Relaxed structures: P63/mmc YCuO2(11-22) on I-4 ZnIn2Te4(100)

1 cell of YCuO2(11-22) on 1 of ZnIn2Te4(100), with [1-100] along [010]; the film is strained by +4.2% and +0.9% in the plane and −2.5% along its normal. The learned potential PET-MAD placed the film on the substrate, for up to three pairs of terminations. DFT then relaxed up to 6 Å on each side of the interface, with the rest of the substrate held and the rest of the film rigid, and the same atoms of each slab alone.

The interface (22 Cu, 16 In, 44 O, 32 Te, 22 Y and 8 Zn atoms), relaxed in r2SCAN+rVV10:
144
Lattice="6.1529 0 0 0 12.3832 0 0 0 57.6" pbc="T T F"
Te 4.676 10.902 6.934
Te 1.627 7.568 7
In 0.036 9.179 8.504
Zn 2.68 6.663 9.093
In 3.502 11.873 9.147
Te 1.449 4.566 10.082
Te 4.843 1.67 10.212
Te 4.487 7.923 10.443
Te 1.483 10.669 10.539
Zn 0.001 0.03 11.876
In 3.058 3.113 11.871
In 6.142 6.186 11.875
Te 4.524 10.746 13.177
Te 1.766 7.829 13.314
Te 1.31 1.637 13.496
Te 4.705 4.555 13.633
In 3.076 0 14.943
Zn 3.076 6.192 14.943
In 0 9.287 14.943
Te 1.447 4.555 16.253
Te 4.843 1.637 16.39
Te 4.387 7.829 16.572
Te 1.629 10.746 16.709
Zn 0 0 18.02
In 3.076 3.096 18.02
In 0 6.192 18.02
Te 4.524 10.746 19.33
Te 1.766 7.829 19.467
Te 1.31 1.637 19.649
Te 4.705 4.555 19.786
In 3.076 0 21.096
Zn 3.076 6.192 21.096
In 0 9.287 21.096
Te 1.447 4.555 22.406
Te 4.843 1.637 22.543
Te 4.387 7.829 22.725
Te 1.629 10.746 22.862
Zn 0 0 24.172
In 3.076 3.096 24.172
In 0 6.192 24.172
Te 4.524 10.746 25.483
Te 1.766 7.829 25.62
Te 1.31 1.637 25.802
Te 4.705 4.555 25.939
In 6.152 9.296 27.243
In 3.049 12.319 27.247
Zn 3.062 6.193 27.279
Te 4.857 1.645 28.538
Te 1.35 4.574 28.483
Te 4.341 7.932 28.89
Te 1.627 10.703 29.096
Zn 0.404 0.416 30.056
In 3.016 2.992 30.177
In 6.108 6.276 30.247
Te 4.127 4.881 31.791
O 1.032 6.845 31.876
Te 1.672 1.425 32.011
Cu 1.482 8.508 32.487
O 2.011 10.121 33.087
Y 3.788 11.326 33.431
Y 0.795 5.339 33.459
O 5.695 12.303 33.889
Cu 5.883 1.688 34.252
O 5.297 6.205 34.376
Cu 5.095 7.973 34.394
O 4.872 9.758 34.5
O 6.061 3.511 34.578
Y 0.777 10.703 34.851
Y 4.101 4.544 35.083
O 2.036 5.439 35.252
O 2.84 11.681 35.337
Cu 1.988 7.242 35.721
Cu 2.933 1.065 35.787
O 2.984 2.849 36.174
O 1.893 9.003 36.193
Y 0.929 3.768 36.57
Y 3.928 9.997 36.573
O 5.046 4.777 37.047
O 5.98 10.968 36.963
Cu 6.002 0.368 37.401
Cu 5.014 6.571 37.479
O 6.035 2.163 37.828
O 4.978 8.365 37.844
Y 3.967 3.131 38.204
Y 0.891 9.324 38.203
O 1.929 4.175 38.533
O 2.931 10.367 38.532
Cu 1.924 5.955 39.022
Cu 2.934 12.148 39.02
O 2.932 1.545 39.512
O 1.926 7.737 39.51
Y 0.891 2.588 39.842
Y 3.967 8.781 39.84
O 5.005 3.632 40.171
O 6.007 9.824 40.17
Cu 5.001 5.412 40.66
Cu 6.011 11.605 40.658
O 6.009 1.002 41.15
O 5.002 7.194 41.147
Y 3.967 2.045 41.479
Y 0.891 8.237 41.478
O 1.929 3.089 41.808
O 2.931 9.281 41.807
Cu 1.924 4.869 42.297
Cu 2.934 11.062 42.296
O 2.932 0.458 42.787
O 1.926 6.651 42.785
Y 0.891 1.502 43.117
Y 3.967 7.694 43.115
O 5.005 2.545 43.446
O 6.007 8.738 43.445
Cu 5.001 4.326 43.935
Cu 6.011 10.518 43.933
O 5.002 6.108 44.422
O 6.009 12.299 44.425
Y 3.967 0.959 44.755
Y 0.891 7.151 44.753
O 1.929 2.002 45.083
O 2.931 8.195 45.082
Cu 1.935 3.789 45.522
Cu 2.905 9.967 45.486
O 1.927 5.556 46.004
O 2.892 11.736 45.981
Y 0.883 0.433 46.425
Y 3.96 6.563 46.354
O 6.005 7.521 46.735
O 4.975 1.308 46.779
Cu 4.925 3.104 47.152
Cu 5.974 9.292 47.234
O 4.96 4.872 47.616
O 6.029 11.121 47.645
Y 3.923 11.936 47.877
Y 0.882 5.847 48.1
O 1.995 0.666 48.426
O 2.943 6.862 48.393
Cu 2.063 2.489 48.686
Cu 3.128 8.634 48.794
O 2.094 4.244 49.097
O 3.034 10.405 49.069
Y 3.959 5.333 49.485
Y 1.075 11.067 49.526
O 5.804 6.376 49.85
Cu 5.902 8.177 50.152
O 6.107 9.864 50.668

The strained slab of P63/mmc YCuO2(11-22) alone (22 Cu, 44 O and 22 Y atoms), relaxed in r2SCAN+rVV10:
88
Lattice="6.1529 0 0 0 12.3832 0 0 0 32" pbc="T T F"
O 1.842 6.691 6.834
Cu 2.016 8.39 7.328
O 2.142 10.185 7.657
Y 0.698 5.533 7.981
Y 3.968 11.242 8.01
O 5.836 12.322 8.428
O 4.886 6.166 8.452
Cu 4.809 7.932 8.745
Cu 5.873 1.701 8.796
O 5.936 3.522 9.059
O 4.984 9.713 9.094
Y 0.901 10.701 9.393
Y 4.011 4.632 9.638
O 1.903 5.441 9.856
O 2.964 11.688 9.885
Cu 1.975 7.271 10.239
Cu 2.997 1.072 10.328
O 2.965 2.858 10.702
O 1.938 9.032 10.747
Y 0.897 3.746 11.059
Y 3.978 10.007 11.131
O 5.035 4.816 11.543
O 6.021 10.989 11.509
Cu 6.009 0.383 11.95
Cu 5.015 6.596 11.998
O 6.016 2.178 12.373
O 4.995 8.377 12.393
Y 3.97 3.154 12.736
Y 0.893 9.347 12.734
O 1.931 4.198 13.065
O 2.933 10.39 13.064
Cu 1.926 5.978 13.554
Cu 2.937 12.171 13.552
O 2.935 1.568 14.044
O 1.928 7.76 14.041
Y 0.893 2.611 14.373
Y 3.969 8.803 14.372
O 5.008 3.655 14.702
O 6.009 9.847 14.701
Cu 5.003 5.435 15.191
Cu 6.013 11.627 15.19
O 6.011 1.024 15.681
O 5.004 7.217 15.679
Y 3.97 2.068 16.011
Y 0.893 8.26 16.009
O 1.931 3.111 16.34
O 2.933 9.304 16.339
Cu 1.926 4.892 16.829
Cu 2.937 11.084 16.827
O 2.935 0.481 17.319
O 1.928 6.674 17.316
Y 0.893 1.525 17.649
Y 3.969 7.717 17.647
O 5.008 2.568 17.977
O 6.009 8.761 17.976
Cu 5.003 4.349 18.466
Cu 6.013 10.541 18.465
O 5.004 6.131 18.954
O 6.011 12.321 18.956
Y 3.97 0.982 19.286
Y 0.893 7.174 19.285
O 1.931 2.025 19.615
O 2.933 8.217 19.614
Cu 2.907 9.99 20.018
Cu 1.937 3.812 20.053
O 1.929 5.579 20.535
O 2.895 11.759 20.513
Y 3.962 6.586 20.886
Y 0.885 0.455 20.957
O 4.977 1.331 21.311
O 6.007 7.544 21.267
Cu 4.927 3.127 21.683
Cu 5.976 9.315 21.765
O 4.963 4.895 22.148
O 6.031 11.144 22.177
Y 3.925 11.959 22.409
Y 0.884 5.87 22.632
O 2.946 6.884 22.925
O 1.997 0.688 22.957
Cu 2.065 2.511 23.217
Cu 3.13 8.656 23.326
O 2.096 4.266 23.629
O 3.037 10.428 23.601
Y 3.962 5.356 24.017
Y 1.077 11.09 24.057
O 5.806 6.399 24.381
Cu 5.905 8.2 24.684
O 6.109 9.886 25.2
